Relaxed structures: amorphous B51H28N21 at 2.017 g/cm³

A learned potential made each cell by melting and quenching, and DFT then relaxed it at 0 K.

A cell of the glass, at a fixed density (B63H35N26), relaxed in r2SCAN+rVV10:
124
Lattice="9.6173 0 0 0 9.6173 0 0 0 9.6173" pbc="T T T"
H 9.018 5.416 0.02
N 1.467 1.372 0.147
N 9.42 4.474 0.09
B 2.691 0.56 0.163
B 6.901 1.655 0.186
H 4.243 3.491 0.228
H 2.562 5.443 0.54
H 1.906 8.243 0.513
N 7.443 0.411 0.596
H 5.909 4.773 0.561
H 0.693 1.44 0.785
N 7.402 2.908 0.949
H 0.394 7.05 1.049
N 4.471 7.626 1.021
B 5.906 7.877 1.042
H 6.651 3.6 1.096
N 3.49 0.766 1.533
B 0.444 4.583 1.517
H 4.382 0.268 1.586
H 2.227 2.778 1.619
B 2.021 5.267 1.571
H 3.7 1.758 1.661
H 7.964 5.734 1.897
B 0.744 6.303 1.934
B 7.053 0.107 1.979
H 9.583 0.575 2.108
N 6.519 8.424 2.234
B 8.077 2.704 2.323
B 1.792 3.614 2.307
B 3.843 7.268 2.344
H 4.209 4.603 2.418
H 1.653 9.236 2.356
B 8.909 5.477 2.593
B 2.563 0.289 2.744
B 0.023 3.363 2.712
B 3.091 4.778 2.815
B 2.368 6.48 2.774
B 9.113 1.347 2.86
B 7.371 1.317 3.066
H 5.769 3.407 3.189
H 6.697 6.387 3.23
H 9.237 7.938 3.216
H 3.221 8.979 3.318
B 6.131 7.657 3.422
B 6.818 2.964 3.528
B 0.056 6.861 3.474
N 4.714 7.244 3.476
B 8.287 3.975 3.624
B 1.223 2.84 3.887
B 1.935 1.314 4.011
B 2.713 3.711 4.068
B 8.359 0.728 4.334
B 8.486 5.685 4.324
H 8.498 9.102 4.254
H 3.672 3.095 4.437
B 2.859 5.609 4.365
B 3.119 0.088 4.46
B 4.442 6.171 4.452
B 6.885 6.251 4.537
B 1.765 6.958 4.49
B 0.29 1.436 4.636
H 4.227 0.437 4.733
B 6.956 1.695 4.687
N 6.771 7.803 4.821
B 9.39 3.338 4.851
N 5.613 5.644 5.029
B 7.614 3.256 5.054
H 5.969 1.287 5.167
B 0.136 6.557 5.161
B 1.495 3.921 5.326
B 2.337 8.438 5.341
B 7.955 8.533 5.375
B 1.669 0.472 5.45
H 6.002 7.96 5.472
H 5.574 4.792 5.564
B 8.458 1.854 5.707
B 1.625 5.708 5.683
B 0.135 4.882 5.814
H 7.153 3.963 5.881
N 9.224 7.812 5.954
B 0.752 8.774 6.003
H 1.835 3.214 6.209
H 7.554 9.255 6.182
H 6.004 0.501 6.744
H 4.668 2.43 6.965
N 3.069 8.654 6.959
N 8.112 1.438 7.111
H 5.372 8.183 7.096
B 0.991 0.336 7.15
B 1.913 6.182 7.249
B 2.623 0.502 7.287
N 9.417 4.626 7.279
B 6.69 1.154 7.451
B 8.994 7.584 7.544
B 9.079 0.513 7.639
B 4.316 8.17 7.644
H 7.1 3.368 7.705
B 8.119 5.141 7.687
N 7.916 6.519 7.784
B 1.844 8.533 7.914
N 3.096 5.675 7.952
N 0.983 7.176 7.966
B 4.656 2.222 8.163
B 4.274 6.476 8.157
B 3.131 4.31 8.348
N 8.625 8.871 8.294
N 3.271 1.342 8.416
N 1.9 3.572 8.44
N 7.228 4.124 8.382
B 0.562 4.188 8.388
N 5.539 5.933 8.357
B 6.687 6.804 8.503
N 6.031 1.659 8.637
H 4.612 8.945 8.652
B 2.047 2.202 8.818
H 8.814 2.513 8.919
N 4.437 3.659 8.851
B 5.781 4.613 8.959
H 0.966 6.931 8.962
B 7.654 8.894 9.316
B 8.254 3.451 9.41
B 3.87 8 9.375
N 2.496 8.653 9.399
N 6.72 7.816 9.487

A cell of the glass, at a fixed density (B65H35N26), relaxed in r2SCAN+rVV10:
126
Lattice="9.6811 0 0 0 9.6811 0 0 0 9.6811" pbc="T T T"
B 5.356 3.323 0.107
B 2.799 8.788 0.129
N 6.535 2.35 0.152
H 7.416 9.562 0.246
H 9.571 1.635 0.302
B 9.547 5.558 0.285
N 3.572 7.446 0.324
N 5.881 6.395 0.368
B 7.804 2.674 0.618
H 7.813 7.565 0.629
H 1.251 3.639 0.916
N 8.799 1.546 0.973
B 8.274 4.209 1.025
N 0.126 6.806 1.032
B 8.209 0.222 1.053
H 4.858 0.091 1.217
B 3.115 6.486 1.383
B 0.37 4.159 1.55
B 8.624 7.454 1.494
H 6.214 8.043 1.485
H 1.117 8.872 1.473
H 3.059 2.627 1.592
B 5.197 4.06 1.732
B 5.794 5.696 1.675
H 9.287 1.848 1.85
N 2.077 8.885 1.816
B 1.128 6.248 1.941
H 6.145 1.039 2.028
B 6.959 4.416 2.096
N 8.565 9.054 2.126
B 4.087 5.319 2.202
B 5.325 0.01 2.293
B 2.258 7.444 2.504
N 6.06 8.33 2.459
B 2.941 2.113 2.655
H 9.312 9.388 2.746
B 2.303 0.393 2.792
N 8.018 6.946 2.85
B 0.27 3.254 2.989
B 6.93 5.931 2.95
B 5.476 6.987 3.024
B 3.767 6.758 3.139
B 7.477 8.356 3.083
B 4.018 0.744 3.219
B 5.998 3.203 3.166
B 0.747 4.867 3.191
B 5.936 1.341 3.295
B 1.316 1.883 3.287
H 8.841 6.689 3.404
H 8.867 2.992 3.641
B 4.53 3.961 3.554
B 1.215 6.405 3.715
B 4.328 2.286 3.812
B 7.347 4.464 3.802
B 1.818 3.284 4.004
B 3.602 5.349 4.054
B 8.973 4.236 4.158
B 1.334 0.464 4.306
B 7.107 0.744 4.41
H 8.113 1.403 4.448
B 2.041 4.964 4.427
N 7.403 8.929 4.433
B 2.947 9.564 4.37
H 0.632 7.074 4.528
H 0.449 9.358 4.457
B 6.343 5.852 4.623
B 4.662 6.66 4.635
H 3.04 8.428 4.64
B 6.092 3.958 4.798
B 4.135 0.91 4.993
B 1.146 1.962 5.1
H 8.285 6.363 5.131
B 4.86 4.994 5.164
H 9.303 4.174 5.299
H 4.928 0.187 5.458
H 6.441 0.962 5.497
H 0.056 2.062 5.547
H 1.64 5.115 5.545
H 4.514 7.463 5.503
B 3.93 2.506 5.551
N 7.385 6.635 5.559
B 7.353 8.213 5.579
B 2.512 1.024 5.72
B 2.345 2.947 5.743
B 5.248 3.456 6.243
H 4.657 4.734 6.483
B 6.981 3.325 6.645
H 1.998 3.506 6.733
H 9.421 7.144 6.711
H 2.448 0.456 6.762
B 6.719 0.833 6.797
H 1.949 6.158 6.81
B 7.371 5.925 6.895
N 7.342 9.021 6.913
N 7.578 2.051 6.954
N 7.661 4.537 7.076
N 0.007 7.979 7.204
B 8.857 9.099 7.327
B 4.91 2.342 7.547
N 5.449 1.005 7.59
B 8.824 1.947 7.634
N 2.141 6.801 7.566
N 9.404 0.623 7.879
B 1.277 7.849 7.922
B 6.598 8.09 7.863
N 7.106 6.762 7.968
H 2.938 6.57 8.133
N 9.404 3.145 8.237
B 8.479 4.286 8.245
B 4.832 0.02 8.48
B 1.021 0.477 8.568
H 3.533 3.556 8.602
N 5.444 8.393 8.593
B 1.111 3.04 8.666
H 1.808 3.998 8.696
N 4.082 2.711 8.767
N 1.69 1.731 8.944
N 1.567 8.874 8.898
B 3.122 1.573 9.109
H 5.627 4.27 9.08
H 0.686 5.313 9.139
B 7.019 6.101 9.249
N 3.687 0.286 9.3
N 8.137 5.142 9.422
B 4.914 7.367 9.539
H 6.342 1.398 9.561

A cell of the glass, at a fixed density (B63H35N26), relaxed in r2SCAN+rVV10:
124
Lattice="9.6173 0 0 0 9.6173 0 0 0 9.6173" pbc="T T T"
H 1.742 1.783 0.124
H 3.468 1.786 0.097
B 4.548 6.076 0.11
B 0.08 3.713 0.212
N 3.044 6.017 0.428
B 7.459 1.943 0.471
N 4.313 1.958 0.631
N 4.795 9.128 0.554
B 5.155 0.851 0.793
H 0.571 5.655 0.804
N 0.685 7.27 0.762
B 9.131 2.1 0.914
B 8.078 3.526 0.885
B 2.461 4.819 0.935
B 2.188 7.188 0.919
N 0.919 4.694 1.026
B 6.94 7.014 1.006
N 5.565 6.371 1.158
N 6.523 1.161 1.451
H 6.964 0.252 1.62
B 4.222 2.924 1.679
N 3.154 3.853 1.741
H 2.134 1.498 1.847
N 2.798 8.067 1.836
B 4.172 8.509 1.753
H 7.83 4.068 1.919
B 9.407 7.448 1.916
H 0.625 4.617 2.006
N 7.976 6.968 2.046
B 9.525 1.291 2.305
B 5.195 6.184 2.526
H 8.632 0.268 2.613
B 1.559 0.893 2.689
H 4.047 5.929 2.706
H 4.864 8.447 2.74
B 6.289 1.887 2.773
N 5.175 2.775 2.804
B 1.858 8.582 2.917
H 1.384 3.501 3.069
B 2.596 4.148 3.091
N 0.476 7.91 3.092
H 3.866 0.434 3.195
B 7.391 6.828 3.383
N 2.106 5.551 3.471
B 2.778 0.24 3.639
N 6.066 6.307 3.633
B 8.459 1.007 3.715
B 0.373 1.748 3.785
N 7.112 1.608 3.906
H 9.561 5.052 3.851
B 4.786 3.217 4.104
B 3.378 5.636 4.13
B 1.33 3.033 4.204
N 3.619 4.066 4.226
B 2.041 1.616 4.28
B 9.494 7.413 4.294
B 0.975 5.363 4.428
N 8.086 7.278 4.548
H 8.538 0.01 4.635
B 2.521 8.64 4.797
B 9.541 0.728 5.044
B 5.474 6.388 4.983
H 5.015 9.286 5.028
N 4.048 6.384 5.103
B 6.634 2.033 5.216
H 8.079 4.191 5.162
N 5.405 2.746 5.296
N 0.678 6.621 5.272
N 1.354 4.062 5.371
B 2.625 0.587 5.516
B 2.807 3.853 5.484
B 4.013 9.125 5.65
B 1.124 9.329 5.697
B 3.374 7.508 5.792
B 1.614 7.641 5.833
B 7.552 7.142 5.895
H 0.066 6.317 6.029
B 8.422 3.601 6.134
B 9.24 1.968 6.17
N 6.261 6.604 6.157
B 0.494 3.46 6.509
H 6.224 9.601 6.527
B 7.602 2.245 6.649
B 4.788 2.983 6.58
N 3.506 3.547 6.637
H 8.221 7.51 6.807
B 3.511 0.452 7.044
H 8.121 0.021 7.12
B 1.766 0.585 7.089
B 6.887 0.753 7.11
H 6.605 4.477 7.173
B 1.103 8.564 7.247
B 2.443 7.424 7.318
B 3.932 8.388 7.26
H 9.356 5.653 7.419
H 4.239 1.233 7.547
B 8.608 1.158 7.478
B 0.731 1.828 7.506
H 3.025 3.545 7.522
B 5.579 6.706 7.489
H 5.316 2.748 7.591
B 7.461 3.806 7.628
B 9.143 4.493 7.554
H 0.09 8.306 7.813
H 2.321 6.376 7.85
N 5.175 8.027 7.953
H 5.038 4.752 8.127
B 2.54 9.017 8.108
B 0.892 3.497 8.215
B 7.247 1.798 8.36
H 1.916 4.08 8.409
N 5.039 5.733 8.365
B 8.182 4.495 9.087
B 8.822 1.123 9.175
B 5.642 8.427 9.189
B 0.722 2.163 9.291
B 6.883 3.333 9.257
H 7.972 5.644 9.292
H 7.83 8.408 9.278
H 2.518 9.169 9.277
H 0.33 7.192 9.429
H 8.999 9.59 9.417
H 5.777 3.659 9.467
N 6.982 7.95 9.58

A cell of the glass, at a fixed density (B63H35N26), relaxed in r2SCAN+rVV10:
124
Lattice="9.6173 0 0 0 9.6173 0 0 0 9.6173" pbc="T T T"
H 9.057 8.804 0.09
B 3.457 3.085 0.173
N 5.979 8.172 0.237
H 5.003 8.445 0.321
B 8.54 0.153 0.538
B 6.956 2.812 0.597
H 1.438 1.56 0.734
B 3.952 1.502 0.778
H 3.463 4.224 0.799
B 6.745 9.34 0.797
B 5.108 2.84 0.887
B 6.021 1.337 1.022
B 2.37 2.104 1.184
N 1.203 7.018 1.217
H 1.515 4.475 1.31
N 8.454 6.361 1.299
N 3.633 6.574 1.267
B 6.05 4.139 1.391
N 5.994 5.657 1.374
H 9.123 2.254 1.497
B 2.462 3.801 1.567
B 2.443 6.941 1.943
B 0.019 6.792 1.963
B 9.057 1.067 2.089
B 4.789 6.247 2.071
B 7.252 6.161 2.074
B 8.044 2.595 2.213
B 7.902 9.473 2.155
B 4.947 1.693 2.3
B 3.296 1.179 2.389
H 6.87 7.405 2.404
B 6.263 0.43 2.454
H 0.496 0.865 2.584
B 4.956 3.423 2.562
H 8.319 8.467 2.577
H 2.969 0.072 2.651
H 8.496 3.607 2.656
H 6.146 3.767 2.812
B 2.406 2.628 2.874
H 5.547 9.235 2.946
B 3.455 3.992 3.059
B 7.655 1.201 3.179
N 2.534 7.231 3.329
N 5.005 6.823 3.377
N 0.094 6.856 3.398
H 1.41 2.574 3.494
N 7.457 5.695 3.547
B 3.972 2.374 3.618
B 6.491 6.964 3.576
H 7.077 4.783 3.786
H 3.218 4.792 3.91
B 3.848 7.541 3.908
B 8.918 5.834 3.979
B 1.308 7.382 4
H 7.27 8.85 4.109
H 0.028 2.608 4.385
N 7.108 7.935 4.541
H 2.226 1.032 4.611
H 6.981 3.48 4.759
H 8.049 7.629 4.788
N 3.855 8.65 4.805
B 7.814 1.171 4.88
N 9.442 4.906 4.877
H 9.456 9.073 4.853
H 1.265 7.946 5.031
B 4.274 2.174 5.291
B 9.243 2.106 5.365
B 5.024 9.175 5.383
B 7.476 2.714 5.535
B 9.143 0.326 5.585
N 2.182 0.698 5.572
B 2.757 9.029 5.71
B 0.995 5 5.762
B 6.21 8.097 5.782
N 5.076 0.996 5.895
H 5.84 5.425 5.911
B 8.608 4.7 6.026
H 5.614 7.096 5.999
B 6.583 1.354 6.129
B 0.924 1.114 6.231
N 4.24 3.299 6.242
N 1.714 3.832 6.212
B 3.097 4.226 6.374
N 1.081 6.227 6.526
B 7.806 0.153 6.655
B 0.722 2.78 6.694
N 3.426 5.608 6.738
N 8.218 5.899 6.706
B 8.578 3.263 6.751
B 5.498 3.66 6.828
H 4.698 0.951 6.851
N 5.842 5.153 6.9
N 2.659 8.18 6.884
H 7.849 7.718 7.02
N 7.147 8.448 6.955
B 6.817 2.768 7.105
B 2.393 6.623 7.087
B 9.515 0.137 7.27
B 9.516 6.311 7.3
B 7.102 5.699 7.547
B 4.623 5.796 7.464
H 0.164 8.668 7.637
B 7.004 1.247 7.781
B 0.821 1.491 7.901
H 6.65 8.447 7.863
H 6.029 0.724 8.248
B 2.585 8.348 8.238
B 9.438 2.883 8.298
H 1.791 1.265 8.513
B 8.809 1.202 8.633
B 7.703 2.672 8.593
H 3.178 3.233 8.646
N 4.754 6.337 8.748
N 9.572 6.532 8.721
N 2.381 6.875 8.702
N 7.157 6.156 8.842
H 2.662 9.221 9.025
H 0.253 3.687 9.065
B 1.144 6.792 9.439
B 7.29 1.173 9.543
B 8.399 6.348 9.499
B 3.581 6.544 9.471
B 5.986 6.659 9.538
H 4.183 0.648 9.588

A cell of the glass, at a fixed density (B62H34N26), relaxed in r2SCAN+rVV10:
122
Lattice="9.5821 0 0 0 9.5821 0 0 0 9.5821" pbc="T T T"
B 2.654 2.69 0.031
B 4.605 3.485 0.028
B 0.074 2.804 0.053
B 3.179 0.089 0.258
B 5.679 7.889 0.262
B 5.378 5.006 0.394
B 2.306 8.147 0.404
B 5.979 0.918 0.512
B 1.361 3.837 0.493
H 0.693 6.54 0.481
N 8.797 8.623 0.456
N 9.174 1.564 0.615
B 7.476 7.708 0.574
H 7.028 0.503 0.816
B 7.122 4.879 0.789
H 7.711 3.874 1.035
B 2.005 5.305 1.037
B 3.051 6.667 0.963
B 4.79 6.586 1.09
B 5.383 2.289 1.286
B 3.745 2.471 1.296
B 2.87 3.805 1.308
B 1.3 6.91 1.449
B 4.496 0.748 1.49
B 7.627 6.318 1.56
B 0.264 8.436 1.684
H 8.798 5.94 1.888
B 6.278 7.431 1.884
B 6.027 5.636 1.971
B 9.066 1.105 2.057
H 5.969 2.822 2.162
H 8.807 3.105 2.193
N 0.599 0.117 2.348
H 8.016 0.543 2.267
H 8.862 7.932 2.538
B 9.485 6.834 2.555
B 1.74 0.624 2.94
N 9.073 2.401 2.908
H 2.769 8.442 2.926
H 5.797 5.094 3.007
B 4.267 0.328 3.188
B 6.32 8.27 3.346
N 1.912 2.027 3.356
B 0.816 2.898 3.378
N 2.794 9.323 3.448
H 7.05 0.886 3.719
B 3.22 2.576 3.792
N 4.35 1.711 3.937
B 7.976 2.698 3.877
N 0.848 4.22 3.881
N 9.237 6.361 3.943
N 5.162 8.93 3.946
N 6.925 1.795 4.147
B 9.205 4.912 4.125
B 5.59 2.283 4.294
N 7.987 4.082 4.261
N 7.424 8.185 4.27
N 3.234 3.927 4.383
B 2.073 4.764 4.388
B 8.449 7.304 4.597
H 1.307 6.629 4.806
H 1.261 8.364 4.828
B 4.388 4.503 4.929
N 2.14 6.073 4.948
B 2.285 8.993 4.904
H 9.318 0.422 4.998
N 5.609 3.636 5.008
B 6.864 4.456 4.998
B 4.779 8.476 5.203
B 3.304 6.692 5.401
B 0.462 1.204 5.533
N 4.484 5.844 5.456
N 1.864 0.699 5.74
H 2.514 1.487 5.659
N 3.383 8.184 5.677
B 7.224 8.432 5.748
N 6.92 5.592 5.844
B 5.733 6.373 5.896
N 9.468 2.373 6.113
H 5.549 3.358 6.051
N 8.481 7.407 6.14
N 5.815 7.86 6.114
H 7.371 9.539 6.135
H 4.109 1.459 6.193
B 8.228 5.959 6.372
H 9.342 7.8 6.528
N 9.301 5.044 6.605
H 0.561 5.539 6.913
B 9.448 3.609 6.957
H 5.521 8.089 7.074
B 2.109 0.282 7.236
H 5.645 3.508 7.302
H 2.725 3.757 7.306
B 2.985 8.433 7.272
B 4.03 1.584 7.366
H 8.403 9.403 7.403
H 6.312 0.573 7.545
B 9.105 1.809 7.467
H 7.162 7.789 7.812
H 6.822 4.642 7.892
N 8.78 0.55 7.986
B 5.022 2.793 8.016
B 3.293 2.974 8.017
H 1.796 6.332 8.141
H 4.38 6.41 8.108
B 3.855 0.093 8.211
N 9.341 2.999 8.245
B 5.48 0.978 8.28
B 2.606 1.33 8.424
B 2.374 7.365 8.377
B 6.788 7.145 8.698
B 6.615 5.374 8.774
B 5.228 6.412 8.947
H 9.057 6.018 9.048
H 1.465 8.145 9.005
H 7.118 2.83 9.061
B 6.053 2.393 9.263
H 9.252 8.089 9.292
B 8.803 0.455 9.412
H 1.437 4.923 9.404
B 7.951 6.137 9.473
B 4.869 9.337 9.581
